Relaxed structures from a DFT study of a Si dangling bond (backed by two N and one O) near the interface of Si4O5N2 on Si(001)

They can include metastable forms and reference structures, such as a clean host or a free molecule. Learned potentials proposed many of the starting structures, and made any amorphous part.

A reaction's end (ClH6N22O54Si154, net moment 1 μB), relaxed in r2SCAN:
237
Lattice="11.5491 0 0 0 11.5491 0 -0.5436 -0.5228 28.8671" pbc="T T T"
O 10.96 7.253 0.166
O 0.432 11.293 0.323
O 3.344 11.267 0.367
Si 10.338 11.37 0.512
Si 2.217 3.507 0.64
Si 9.331 3.791 0.562
O 5.176 5.959 0.62
Si 4.588 7.462 0.703
Si 4.98 11.172 0.7
Si 5.214 3.226 0.825
Si 9.518 7.388 1.011
Si 2.287 7.533 1.03
Si 1.878 11.299 1.145
Si 9.59 1.745 1.813
O 5.56 7.995 1.9
Si 1.805 5.469 2.021
Si 9.572 9.527 1.958
Si 5.493 5.166 2.058
Si 5.51 1.412 2.154
Si 1.859 1.787 2.232
Si 9.404 5.458 2.231
Si 5.544 9.588 2.345
Si 1.835 9.368 2.394
Si 7.61 1.687 3.264
Si 11.375 1.823 3.412
Si 11.422 5.511 3.431
Si 7.415 5.561 3.418
Si 7.643 9.604 3.399
Si 3.659 5.511 3.508
Si 11.35 9.415 3.517
Si 3.714 1.69 3.633
Si 3.691 9.513 3.771
Si 7.518 3.613 4.737
Si 7.518 7.566 4.706
Si 11.366 7.457 4.81
Si 7.601 11.448 4.812
Si 11.375 11.413 4.778
Si 3.709 3.648 4.92
Si 11.395 3.664 4.864
Si 3.704 7.459 4.884
Si 3.648 11.415 5.05
Si 9.421 7.498 6.137
Si 5.659 3.646 6.21
Si 1.758 3.653 6.238
Si 9.43 3.671 6.164
Si 1.741 7.498 6.188
Si 5.654 7.521 6.176
Si 1.675 11.409 6.247
Si 5.67 11.403 6.205
Si 9.49 11.416 6.188
Si 5.659 5.6 7.547
Si 9.43 5.601 7.541
Si 1.717 9.45 7.522
Si 5.625 9.459 7.524
Si 9.453 9.453 7.5
Si 5.634 1.741 7.58
Si 1.733 1.753 7.604
Si 9.464 1.767 7.566
Si 1.751 5.599 7.578
Si 3.663 9.482 8.843
Si 3.688 1.735 8.906
Si 7.54 1.742 8.929
Si 11.376 1.759 8.946
Si 3.707 5.617 8.907
Si 7.54 5.615 8.943
Si 11.363 5.613 8.923
Si 7.536 9.479 8.884
Si 11.367 9.47 8.888
Si 3.69 3.66 10.245
Si 3.67 7.593 10.23
Si -0.165 -0.175 10.296
Si 3.675 -0.186 10.258
Si 7.523 -0.174 10.3
Si -0.162 3.674 10.28
Si 7.518 3.664 10.261
Si -0.166 7.578 10.256
Si 7.52 7.582 10.255
Si 5.569 -0.164 11.648
Si 1.779 3.649 11.625
Si 9.443 3.623 11.582
Si 5.595 3.672 11.619
Si 1.761 7.579 11.63
Si 9.453 7.636 11.584
Si 5.578 7.661 11.598
Si 1.783 -0.191 11.655
Si 9.457 -0.162 11.651
Si 9.446 5.626 12.741
Si 5.508 5.688 12.826
Si 1.782 5.605 12.921
Si 1.791 1.729 13.026
Si 9.433 1.749 13.029
Si 5.564 1.752 13.014
Si 1.807 9.469 13.077
Si 5.611 9.528 13.098
Si 9.452 9.508 13.057
Si 7.512 5.773 13.973
Si -0.249 5.572 14.118
Si 3.684 5.67 14.325
Si -0.164 1.635 14.358
Si 7.484 1.697 14.385
Si -0.157 9.465 14.396
Si 3.687 1.795 14.457
Si 3.715 9.483 14.523
Si 7.558 9.648 14.484
Si 7.263 3.863 15.215
Si 0.004 3.681 15.481
Si -0.149 7.412 15.521
Si 7.523 7.546 15.49
Si 3.608 3.796 15.773
Si -0.174 -0.223 15.862
Si 3.749 -0.106 15.855
Si 3.726 7.502 15.859
Si 7.603 -0.029 16.076
H 10.287 3.321 16.439
Si 9.442 7.127 16.748
Si 8.815 3.948 16.819
Si 5.599 4.461 16.802
Si 5.796 6.817 16.868
Si 1.673 6.939 16.913
H 1.741 1.701 16.995
Si 1.659 4.45 16.988
Si 1.769 0.206 17.067
Si 5.581 -0.054 17.383
N 9.312 5.446 17.394
Si 9.643 -0.022 17.511
O 8.249 2.759 17.786
O 1.344 7.874 18.222
O 6.064 3.974 18.315
O 6.519 7.07 18.319
O 5.322 10.128 18.304
O 1.304 3.722 18.381
N 9.665 7.69 18.386
N 5.665 1.308 18.463
O 9.342 10.274 18.503
O 10.204 1.135 18.553
Si 6.84 2.578 18.637
Si 9.692 6.067 18.942
Si 1.829 0.003 19.422
O 11.131 5.577 19.432
Si 9.29 8.964 19.453
O 3.372 8.716 19.573
N 3.466 2.789 19.74
Si 1.772 8.42 19.69
Si 4.378 9.993 19.654
N 3.521 -0.066 19.754
Si 4.407 1.452 19.777
Si 1.86 3.092 19.803
Si 7.131 7.042 19.814
N 1.002 1.502 19.976
N 1.124 10.024 20.039
Si 10.836 1.338 20.069
O 7.422 2.351 20.113
N 8.488 5.947 20.118
N 7.711 8.659 20.099
O 1.341 7.158 20.685
O 1.349 4.345 20.85
Si 0.463 5.732 20.791
O 10.313 9.039 20.759
O 7.393 -0.252 20.879
O 10.545 0.004 20.935
O 10.101 2.518 20.91
Cl 5.542 6.331 20.854
O 5.334 9.703 20.927
Si 6.937 9.768 21.16
Si -0.149 10.206 21.184
Si 6.942 1.277 21.256
N 5.259 1.449 21.331
Si 9.029 5.67 21.735
N 10.769 5.868 22.018
H 2.766 1.92 22.157
O 8.618 4.193 22.241
Si 9.208 2.689 22.278
Si 4.178 2.338 22.379
O 7.917 1.714 22.477
O 8.137 6.754 22.545
O 7.32 9.307 22.679
O 0.512 10.352 22.67
Si 7.279 7.838 23.371
O 5.705 7.439 23.461
O 10.14 2.419 23.564
H 1.283 4.692 23.715
Si 10.997 6.143 23.709
O 4.43 1.85 23.932
O 10.861 7.728 24.075
Si 1.044 10.884 24.14
O 2.556 -0.053 24.262
H 7.082 4.391 24.318
N 0.891 5.423 24.296
O 3.29 8.083 24.379
O 9.679 5.524 24.45
O 0.084 0.542 24.623
Si 4.753 7.482 24.755
Si 10.497 1.642 24.931
Si 3.681 0.895 24.991
N 7.904 7.729 24.963
N 0.938 9.48 25.132
N 7.141 4.926 25.174
Si 8.424 6.052 25.331
Si 10.964 8.736 25.347
O 4.626 5.983 25.409
O 9.844 9.893 25.442
O 4.846 -0.034 25.609
O 9.229 0.885 25.606
Si 2.243 8.481 25.571
Si 1.391 5.502 25.948
N 5.431 8.546 25.916
O 11.005 2.763 25.971
Si 7.111 8.773 26.098
N 7.321 10.49 26.09
O 3.073 1.836 26.181
Si 5.766 5.094 26.182
O 1.846 7.035 26.207
Si 8.944 10.98 26.256
O 2.501 4.389 26.362
O 10.924 7.885 26.722
O 2.999 9.326 26.717
Si 5.97 -0.197 26.759
N 5.125 3.618 26.802
Si 3.429 3.211 26.999
N 0.051 5.22 27.007
N 8.918 6.097 26.956
Si 4.49 9.032 27.247
O 6.489 1.229 27.326
Si -0.367 3.583 27.341
O 6.337 5.963 27.446
Si 10.506 6.477 27.424
O 7.517 8.312 27.609
O 9.282 10.993 27.848
Si 6.101 2.697 27.931
Si 7.673 6.719 27.97
N 5.182 10.423 28.008
O 0.746 2.781 28.188
O 9.931 3.573 28.337
O 4.388 7.806 28.274
O 7.467 3.377 28.469
H 1.256 7.264 28.532
N 3.214 2.943 28.73

A reaction's end (ClH5N22O54Si154), relaxed in r2SCAN:
236
Lattice="11.5491 0 0 0 11.5491 0 -0.5436 -0.5228 28.8671" pbc="T T T"
O 10.919 7.297 0.172
O 3.31 11.328 0.34
O 0.401 11.352 0.307
Si 10.306 11.421 0.505
Si 9.301 3.844 0.57
O 5.15 6.027 0.598
Si 4.952 11.261 0.644
Si 2.195 3.557 0.654
Si 4.571 7.537 0.67
Si 5.195 3.284 0.828
Si 9.476 7.449 1.016
Si 2.271 7.586 1.022
Si 1.849 11.352 1.13
Si 9.563 1.791 1.814
O 5.555 8.069 1.856
Si 5.473 5.235 2.04
Si 1.793 5.523 2.025
Si 9.556 9.582 1.965
Si 5.489 1.464 2.145
Si 1.839 1.829 2.236
Si 9.384 5.513 2.233
Si 5.539 9.663 2.297
Si 1.819 9.422 2.384
Si 7.588 1.722 3.268
Si 11.354 1.86 3.414
Si 7.393 5.603 3.418
Si 11.406 5.556 3.432
Si 7.621 9.651 3.396
Si 3.651 5.559 3.507
Si 11.34 9.455 3.518
Si 3.697 1.726 3.635
Si 3.69 9.565 3.744
Si 7.5 3.649 4.737
Si 7.501 7.607 4.707
Si 7.586 -0.066 4.821
Si 11.357 7.497 4.814
Si 11.364 11.448 4.784
Si 3.701 3.687 4.918
Si 11.38 3.701 4.863
Si 3.7 7.511 4.875
Si 3.643 11.447 5.052
Si 9.409 7.529 6.138
Si 9.48 -0.107 6.194
Si 1.748 3.682 6.237
Si 5.646 3.671 6.217
Si 9.416 3.699 6.165
Si 1.737 7.531 6.187
Si 5.642 7.553 6.186
Si 5.66 11.425 6.222
Si 1.669 11.433 6.251
Si 9.421 5.627 7.543
Si 1.712 9.473 7.532
Si 9.447 9.476 7.51
Si 1.729 1.778 7.607
Si 5.628 1.765 7.594
Si 9.457 1.791 7.571
Si 1.747 5.627 7.578
Si 5.65 5.624 7.555
Si 5.62 9.479 7.551
Si 3.68 1.751 8.918
Si 7.539 1.757 8.942
Si 3.698 5.63 8.917
Si 11.358 5.629 8.926
Si 3.65 9.495 8.869
Si 7.54 9.488 8.909
Si 11.362 9.484 8.9
Si 11.372 1.777 8.951
Si 7.535 5.627 8.951
Si -0.168 -0.161 10.304
Si 3.661 -0.169 10.281
Si 7.527 -0.161 10.318
Si -0.166 3.689 10.287
Si 3.683 3.672 10.26
Si 7.525 3.678 10.276
Si -0.168 7.586 10.268
Si 3.661 7.595 10.252
Si 7.535 7.581 10.279
Si 9.449 3.631 11.606
Si 1.772 3.654 11.64
Si 5.596 3.679 11.625
Si 9.469 7.606 11.622
Si 5.584 7.659 11.605
Si 1.765 -0.171 11.684
Si 5.566 -0.159 11.658
Si 9.464 -0.154 11.673
Si 1.75 7.559 11.654
Si 9.505 5.602 12.818
Si 5.536 5.691 12.837
Si 5.562 1.756 13.018
Si 1.759 5.587 12.963
Si 1.743 1.748 13.066
Si 9.448 1.754 13.054
Si 1.802 9.463 13.078
Si 5.613 9.525 13.104
Si 9.458 9.498 13.063
Si 7.536 5.751 13.995
Si -0.209 5.436 14.252
Si 3.697 5.673 14.309
Si 7.483 1.721 14.378
Si 3.673 1.808 14.441
Si -0.152 9.417 14.401
Si -0.188 1.696 14.452
Si 3.711 9.463 14.523
Si 7.562 9.635 14.491
Si 7.34 3.859 15.274
Si -0.128 7.363 15.533
Si 7.554 7.538 15.505
Si 3.612 3.806 15.748
Si -0.201 -0.254 15.83
Si 3.727 -0.104 15.825
Si -0.258 3.609 15.836
Si 3.728 7.481 15.868
Si 7.611 -0.018 16.056
Si 9.074 3.86 16.743
Si 5.629 4.443 16.783
Si 5.809 6.798 16.849
Si 9.473 7.089 16.77
Si 1.682 6.88 16.936
Si 1.736 0.169 17.033
H 1.717 1.669 17.04
Si 1.705 4.372 17.071
Si 5.572 -0.04 17.319
N 9.299 5.43 17.407
Si 9.65 -0.06 17.499
O 8.309 2.757 17.77
O 1.353 7.839 18.239
O 5.366 10.121 18.235
O 6.061 3.964 18.331
O 6.505 7.05 18.319
N 5.638 1.356 18.425
N 9.738 7.643 18.418
O 10.231 1.095 18.546
O 9.373 10.234 18.5
Si 6.905 2.599 18.599
O 1.978 3.71 18.558
Si 9.716 6.007 18.94
Si 1.83 -0.05 19.37
O 11.149 5.459 19.456
Si 9.333 8.923 19.451
N 3.547 -0.093 19.62
O 3.395 8.684 19.552
Si 4.414 9.95 19.567
Si 1.792 8.38 19.693
Si 4.532 1.33 19.794
Si 7.152 6.994 19.789
Si 10.856 1.324 20.047
N 1.033 1.491 19.959
Si 1.916 3.042 20.04
O 7.415 2.294 20.096
N 8.5 5.903 20.117
N 7.75 8.599 20.082
N 1.162 9.993 20.062
N 3.477 2.528 20.581
O 1.35 7.112 20.695
O 7.542 -0.332 20.81
Si 0.443 5.709 20.827
O 10.335 9.034 20.776
O 5.377 9.71 20.844
O 10.591 0.003 20.933
O 10.139 2.514 20.892
Cl 5.556 6.301 20.852
O 1.319 4.299 20.983
Si 6.98 9.724 21.104
Si 7.05 1.167 21.227
Si -0.125 10.195 21.193
N 5.368 1.163 21.341
Si 9.003 5.653 21.74
N 10.74 5.875 22.034
H 2.904 0.522 22.096
Si 3.883 1.613 22.08
O 8.61 4.164 22.235
Si 9.243 2.679 22.262
O 8 1.643 22.446
O 8.093 6.723 22.553
O 7.304 9.292 22.643
O 0.527 10.366 22.681
O 5.655 7.466 23.439
Si 7.239 7.834 23.353
O 10.169 2.459 23.559
O 3.957 2.046 23.653
H 1.239 4.728 23.748
Si 10.955 6.174 23.724
O 10.8 7.76 24.073
Si 1.004 10.897 24.168
H 7.055 4.414 24.338
N 0.856 5.474 24.315
O 2.514 -0.062 24.375
O 3.231 8.115 24.366
O 9.64 5.549 24.465
O 0.054 0.568 24.623
Si 4.705 7.535 24.735
Si 3.583 1.042 24.922
Si 10.486 1.683 24.938
N 7.854 7.765 24.95
N 0.875 9.498 25.142
N 7.101 4.971 25.18
Si 8.384 6.095 25.338
Si 10.901 8.766 25.349
O 4.913 0.272 25.435
O 4.589 6.045 25.408
O 9.79 9.932 25.435
O 9.208 0.938 25.602
Si 2.193 8.519 25.567
N 5.381 8.635 25.866
O 11.005 2.8 25.973
Si 1.347 5.559 25.971
N 7.275 10.564 26.042
O 3.031 1.959 26.136
Si 7.065 8.842 26.065
Si 5.729 5.159 26.185
O 1.804 7.088 26.227
Si 8.903 11.033 26.247
O 2.474 4.477 26.397
Si 5.933 -0.071 26.668
O 10.872 7.921 26.724
O 2.953 9.393 26.683
N 5.096 3.683 26.802
Si 3.401 3.295 27.017
N 0.004 5.263 27.016
N 8.869 6.153 26.963
Si 4.449 9.12 27.204
O 6.494 1.311 27.305
Si -0.394 3.622 27.349
O 6.294 6.045 27.437
Si 10.459 6.517 27.435
O 7.467 8.389 27.58
O 9.235 11.029 27.839
Si 6.079 2.763 27.934
N 5.102 10.557 27.903
Si 7.629 6.8 27.968
O 0.723 2.833 28.2
O 4.371 7.905 28.248
O 9.888 3.592 28.32
O 7.43 3.458 28.487
H 1.214 7.308 28.532
N 3.19 2.989 28.733

A reaction's end (ClH6N22O54Si154, net moment 1 μB), relaxed in HSE06:
237
Lattice="11.5491 0 0 0 11.5491 0 -0.5436 -0.5228 28.8671" pbc="T T T"
O 10.911 7.282 0.149
O 3.302 11.321 0.346
O 0.393 11.353 0.326
Si 10.302 11.417 0.521
Si 9.303 3.832 0.569
O 5.151 6.034 0.613
Si 4.943 11.251 0.635
Si 2.201 3.567 0.662
Si 4.572 7.542 0.677
Si 5.186 3.294 0.827
Si 9.473 7.444 0.992
Si 2.273 7.585 1.042
Si 1.846 11.353 1.137
Si 9.567 1.789 1.827
O 5.551 8.076 1.863
Si 5.469 5.24 2.05
Si 1.801 5.523 2.044
Si 9.558 9.572 1.968
Si 5.483 1.464 2.136
Si 1.845 1.833 2.24
Si 9.384 5.514 2.224
Si 5.533 9.667 2.302
Si 1.818 9.425 2.396
Si 7.584 1.721 3.267
Si 11.36 1.862 3.421
Si 7.396 5.601 3.421
Si 11.403 5.557 3.435
Si 7.621 9.65 3.395
Si 3.652 5.563 3.522
Si 11.338 9.454 3.526
Si 3.702 1.727 3.639
Si 3.689 9.57 3.753
Si 7.499 3.647 4.739
Si 7.502 7.608 4.707
Si 7.586 -0.066 4.821
Si 11.356 7.496 4.82
Si 11.365 11.45 4.789
Si 3.703 3.686 4.925
Si 11.38 3.704 4.868
Si 3.7 7.516 4.885
Si 3.643 11.453 5.062
Si 9.408 7.531 6.141
Si 9.479 -0.104 6.196
Si 1.748 3.684 6.243
Si 5.649 3.672 6.222
Si 9.415 3.7 6.168
Si 1.736 7.534 6.193
Si 5.645 7.557 6.189
Si 5.662 11.427 6.225
Si 1.667 -0.112 6.26
Si 9.42 5.629 7.544
Si 1.71 9.476 7.538
Si 9.446 9.48 7.511
Si 1.724 1.782 7.618
Si 5.631 1.766 7.597
Si 9.456 1.793 7.575
Si 1.747 5.629 7.583
Si 5.652 5.628 7.555
Si 5.621 9.483 7.554
Si 3.683 1.754 8.922
Si 7.54 1.76 8.947
Si 3.702 5.636 8.916
Si 11.355 5.634 8.928
Si 3.651 9.498 8.87
Si 7.542 9.492 8.911
Si 11.358 9.488 8.905
Si 11.365 1.782 8.964
Si 7.536 5.632 8.951
Si -0.173 -0.16 10.314
Si 3.663 -0.167 10.284
Si 7.527 -0.159 10.322
Si -0.174 3.7 10.297
Si 3.69 3.68 10.258
Si 7.525 3.684 10.276
Si -0.172 7.59 10.272
Si 3.663 7.6 10.252
Si 7.535 7.586 10.28
Si 1.776 3.664 11.63
Si 5.602 3.687 11.627
Si 9.438 3.651 11.619
Si 9.465 7.611 11.628
Si 5.585 7.665 11.606
Si 1.767 -0.169 11.686
Si 5.568 -0.16 11.662
Si 9.457 -0.153 11.685
Si 1.75 7.564 11.651
Si 9.48 5.621 12.843
Si 5.54 5.698 12.84
Si 5.568 1.76 13.013
Si 1.76 5.592 12.957
Si 1.752 1.762 13.051
Si 9.445 1.766 13.053
Si 1.806 9.464 13.078
Si 5.619 9.524 13.111
Si 9.449 9.495 13.078
Si 7.512 5.785 14.041
Si -0.209 5.445 14.241
Si 3.7 5.676 14.301
Si -0.177 1.72 14.429
Si 7.483 1.727 14.379
Si 3.678 1.815 14.43
Si -0.149 9.423 14.397
Si 3.716 9.456 14.524
Si 7.557 9.622 14.519
Si 7.327 3.866 15.278
Si -0.121 7.365 15.524
Si 7.524 7.545 15.602
Si 3.614 3.812 15.736
Si -0.177 -0.223 15.794
Si 3.737 -0.099 15.807
Si -0.265 3.622 15.824
Si 3.743 7.467 15.868
Si 7.624 -0.013 16.054
Si 9.064 3.863 16.741
Si 5.622 4.45 16.791
Si 9.49 7.075 16.767
Si 1.694 6.874 16.918
Si 1.751 0.187 17.013
H 1.737 1.686 17.019
Si 5.778 6.799 16.975
Si 1.703 4.37 17.051
Si 5.577 -0.043 17.304
N 9.288 5.426 17.413
Si 9.693 -0.032 17.464
O 8.294 2.756 17.759
O 1.4 7.832 18.224
O 5.353 10.114 18.2
O 6.027 3.936 18.33
N 5.648 1.339 18.423
N 9.78 7.631 18.398
O 9.519 10.227 18.429
O 10.239 1.117 18.534
O 1.975 3.7 18.535
O 6.261 6.978 18.546
Si 6.899 2.594 18.593
Si 9.699 6.013 18.945
Si 1.845 -0.062 19.348
Si 9.412 8.941 19.399
O 11.129 5.447 19.456
N 3.56 -0.105 19.61
O 3.426 8.668 19.569
Si 4.433 9.939 19.55
Si 1.822 8.364 19.683
Si 4.542 1.309 19.781
N 1.043 1.476 19.941
Si 7.142 7.091 19.914
Si 10.865 1.306 20.036
Si 1.895 3.03 20.011
N 7.819 8.703 19.98
N 1.2 9.983 20.044
O 7.401 2.319 20.095
N 8.495 5.944 20.13
N 3.473 2.523 20.561
O 1.359 7.098 20.672
O 10.395 9.016 20.74
O 7.558 -0.287 20.814
Si 0.441 5.705 20.81
O 5.426 9.72 20.803
O 10.619 -0.026 20.902
O 10.149 2.473 20.907
H 4.321 4.073 21.01
O 1.311 4.288 20.953
Si 7.03 9.752 21.058
Si 7.047 1.198 21.229
Si -0.085 10.18 21.174
N 5.363 1.174 21.329
Cl 4.793 5.139 21.621
Si 9.016 5.653 21.734
N 10.753 5.889 22.027
H 2.896 0.495 22.067
Si 3.875 1.582 22.075
O 8.654 4.158 22.216
Si 9.255 2.669 22.271
O 7.982 1.671 22.454
O 8.071 6.681 22.559
O 7.338 9.272 22.585
O 0.555 10.358 22.663
Si 7.221 7.827 23.308
O 5.629 7.48 23.368
O 3.948 2.018 23.639
O 10.161 2.429 23.575
H 1.428 4.97 23.668
Si 10.956 6.179 23.718
O 10.775 7.765 24.062
Si 1.007 10.878 24.159
H 7.035 4.434 24.301
N 0.846 5.475 24.321
O 2.506 -0.063 24.368
O 3.221 8.088 24.354
O 9.644 5.552 24.452
O 0.042 0.534 24.614
Si 4.706 7.524 24.695
Si 3.579 1.033 24.92
Si 10.486 1.653 24.948
N 7.821 7.758 24.914
N 0.878 9.475 25.127
N 7.109 4.958 25.161
Si 8.376 6.098 25.306
Si 10.901 8.753 25.345
O 4.904 0.258 25.43
O 4.614 6.037 25.369
O 9.784 9.907 25.466
O 9.213 0.911 25.618
Si 2.194 8.494 25.562
N 5.37 8.624 25.838
O 11.013 2.757 25.989
Si 1.345 5.55 25.97
Si 7.051 8.835 26.039
N 7.267 10.556 26.041
O 3.042 1.961 26.129
Si 5.739 5.151 26.164
O 1.825 7.069 26.244
Si 8.897 11.013 26.267
O 2.476 4.473 26.392
Si 5.921 -0.083 26.665
O 10.895 7.897 26.709
O 2.953 9.375 26.67
N 5.099 3.683 26.798
N 8.866 6.163 26.93
Si 3.406 3.296 27.012
N -0.007 5.244 26.994
Si 4.446 9.102 27.19
O 6.465 1.301 27.306
Si -0.4 3.606 27.347
O 6.299 6.029 27.421
Si 10.454 6.503 27.414
O 7.453 8.379 27.551
Si 6.07 2.757 27.932
Si 7.63 6.796 27.939
N 5.091 10.54 27.895
O 9.22 11.014 27.859
O 0.712 2.846 28.224
O 9.876 3.585 28.308
O 4.37 7.902 28.25
O 7.425 3.426 28.5
H 1.208 7.291 28.553
N 3.187 2.998 28.727

A reaction's end (ClH6N22O54Si154, net moment 1 μB), relaxed in HSE06:
237
Lattice="11.5491 0 0 0 11.5491 0 -0.5436 -0.5228 28.8671" pbc="T T T"
O 10.926 7.286 0.166
O 0.397 11.352 0.329
O 3.306 11.322 0.355
Si 10.306 11.42 0.523
Si 9.306 3.83 0.573
O 5.152 6.033 0.617
Si 4.946 11.256 0.649
Si 2.198 3.563 0.66
Si 4.573 7.54 0.692
Si 5.182 3.29 0.832
Si 9.487 7.445 1.009
Si 2.274 7.582 1.047
Si 1.848 11.351 1.143
Si 9.57 1.788 1.831
O 5.555 8.072 1.876
Si 1.801 5.518 2.044
Si 9.562 9.576 1.973
Si 5.485 1.466 2.145
Si 5.471 5.236 2.051
Si 1.845 1.832 2.242
Si 9.389 5.51 2.229
Si 5.538 9.665 2.308
Si 1.82 9.422 2.398
Si 7.587 1.721 3.27
Si 11.361 1.861 3.423
Si 7.399 5.599 3.421
Si 11.408 5.553 3.438
Si 7.626 9.649 3.398
Si 3.654 5.56 3.521
Si 11.341 9.453 3.529
Si 3.702 1.727 3.642
Si 3.692 9.568 3.754
Si 7.503 3.647 4.739
Si 7.505 7.605 4.707
Si 7.589 -0.067 4.822
Si 11.359 7.493 4.819
Si 11.368 11.448 4.788
Si 3.706 3.686 4.925
Si 11.383 3.701 4.869
Si 3.703 7.513 4.882
Si 3.647 11.45 5.06
Si 9.411 7.528 6.139
Si 9.482 -0.106 6.194
Si 1.752 3.683 6.24
Si 5.652 3.67 6.22
Si 9.418 3.698 6.167
Si 1.74 7.531 6.189
Si 5.648 7.553 6.187
Si 5.665 11.425 6.223
Si 1.671 11.433 6.254
Si 9.424 5.627 7.541
Si 1.715 9.473 7.531
Si 9.45 9.477 7.507
Si 1.731 1.778 7.607
Si 5.633 1.764 7.594
Si 9.46 1.791 7.571
Si 1.751 5.627 7.578
Si 5.654 5.625 7.554
Si 5.624 9.48 7.55
Si 3.684 1.751 8.915
Si 7.543 1.757 8.941
Si 11.374 1.777 8.948
Si 3.703 5.632 8.914
Si 7.539 5.629 8.948
Si 11.36 5.63 8.922
Si 3.654 9.496 8.864
Si 7.545 9.489 8.906
Si 11.364 9.485 8.896
Si 3.665 7.598 10.246
Si -0.165 -0.161 10.3
Si 3.664 -0.168 10.276
Si 7.531 -0.161 10.315
Si -0.162 3.691 10.28
Si 3.687 3.673 10.253
Si 7.529 3.679 10.27
Si -0.165 7.588 10.261
Si 7.539 7.583 10.274
Si 9.453 3.633 11.596
Si 1.775 3.657 11.63
Si 5.6 3.679 11.615
Si 1.753 7.562 11.646
Si 9.474 7.609 11.615
Si 5.587 7.663 11.597
Si 1.768 -0.17 11.678
Si 5.57 -0.159 11.651
Si 9.469 -0.153 11.667
Si 9.512 5.605 12.805
Si 5.54 5.692 12.822
Si 5.567 1.758 13.007
Si 9.453 1.758 13.043
Si 1.764 5.59 12.951
Si 1.747 1.753 13.053
Si 1.806 9.464 13.07
Si 5.618 9.526 13.096
Si 9.462 9.5 13.056
Si 7.54 5.756 13.975
Si -0.204 5.441 14.239
Si 3.704 5.674 14.293
Si -0.183 1.702 14.438
Si 7.489 1.724 14.364
Si 3.676 1.812 14.425
Si -0.148 9.419 14.392
Si 3.715 9.463 14.512
Si 7.566 9.639 14.482
Si 7.348 3.865 15.254
Si -0.124 7.363 15.523
Si 7.559 7.535 15.488
Si 3.616 3.81 15.729
Si -0.198 -0.245 15.813
Si 3.725 -0.098 15.806
Si -0.255 3.616 15.819
Si 3.737 7.476 15.85
Si 7.613 -0.01 16.042
Si 9.077 3.864 16.729
Si 5.635 4.446 16.759
Si 5.819 6.798 16.835
Si 9.474 7.081 16.755
Si 1.691 6.878 16.917
Si 1.737 0.189 17.012
H 1.717 1.688 17
Si 1.711 4.374 17.052
Si 5.567 -0.026 17.3
N 9.307 5.429 17.401
Si 9.654 -0.052 17.483
O 8.303 2.755 17.741
O 1.374 7.831 18.223
O 5.362 10.136 18.209
O 6.06 3.961 18.303
O 6.514 7.049 18.304
N 5.633 1.365 18.404
N 9.732 7.645 18.397
O 10.232 1.096 18.535
O 1.98 3.716 18.539
O 9.381 10.234 18.47
Si 6.903 2.599 18.574
Si 9.718 6.016 18.932
Si 1.834 -0.039 19.349
Si 9.341 8.931 19.427
O 11.149 5.478 19.453
O 3.405 8.696 19.519
Si 4.417 9.964 19.541
N 3.55 -0.082 19.597
Si 1.806 8.385 19.673
Si 4.532 1.34 19.775
Si 7.165 7.009 19.773
N 1.037 1.5 19.938
Si 10.863 1.323 20.034
Si 1.918 3.051 20.021
N 1.173 9.999 20.038
O 7.417 2.288 20.067
N 8.508 5.919 20.113
N 7.762 8.613 20.064
N 3.475 2.532 20.565
O 1.36 7.123 20.678
O 10.351 9.041 20.743
O 7.545 -0.325 20.82
Si 0.45 5.724 20.817
Cl 5.57 6.331 20.841
O 5.39 9.722 20.806
O 10.609 0 20.913
O 10.146 2.499 20.897
O 1.323 4.312 20.96
Si 6.985 9.728 21.09
Si 7.048 1.177 21.209
Si -0.11 10.195 21.172
N 5.368 1.175 21.315
Si 9.014 5.665 21.734
N 10.751 5.893 22.029
H 2.91 0.518 22.076
Si 3.884 1.614 22.061
O 8.637 4.17 22.217
Si 9.246 2.679 22.258
H 3.165 9.519 22.252
O 7.984 1.665 22.429
O 8.093 6.721 22.55
O 7.287 9.279 22.626
O 0.524 10.362 22.668
Si 7.229 7.827 23.345
O 5.648 7.458 23.445
O 3.965 2.034 23.636
O 10.148 2.443 23.568
H 1.252 4.749 23.735
Si 10.955 6.181 23.722
O 10.797 7.761 24.084
Si 1.002 10.89 24.155
H 7.063 4.407 24.348
N 0.85 5.474 24.314
O 2.502 -0.048 24.364
O 3.234 8.089 24.385
O 9.635 5.557 24.451
O 0.04 0.55 24.608
Si 4.711 7.521 24.749
Si 3.586 1.042 24.91
Si 10.48 1.666 24.941
N 7.842 7.764 24.943
N 0.882 9.491 25.133
N 7.11 4.97 25.184
Si 8.385 6.102 25.329
O 4.903 0.257 25.432
O 4.605 6.036 25.42
Si 10.908 8.762 25.359
O 9.79 9.917 25.469
O 9.211 0.921 25.617
Si 2.192 8.504 25.574
N 5.379 8.627 25.876
O 11.012 2.774 25.979
Si 1.343 5.549 25.968
O 3.049 1.967 26.122
Si 7.061 8.838 26.067
N 7.271 10.559 26.054
Si 5.744 5.153 26.195
O 1.798 7.075 26.233
Si 8.901 11.022 26.27
O 2.473 4.471 26.391
Si 5.92 -0.08 26.668
O 10.893 7.911 26.728
O 2.95 9.373 26.691
N 5.102 3.683 26.812
Si 3.406 3.297 27.014
N -0.001 5.247 27.008
N 8.879 6.162 26.95
Si 4.446 9.11 27.215
O 6.468 1.303 27.307
Si -0.401 3.608 27.348
O 6.311 6.033 27.447
Si 10.467 6.51 27.431
O 7.469 8.383 27.576
Si 6.07 2.753 27.943
N 5.091 10.551 27.907
O 9.228 11.025 27.861
Si 7.644 6.799 27.961
O 0.71 2.84 28.221
O 9.873 3.577 28.304
O 4.37 7.909 28.272
O 7.422 3.425 28.512
H 1.222 7.289 28.554
N 3.185 2.995 28.728
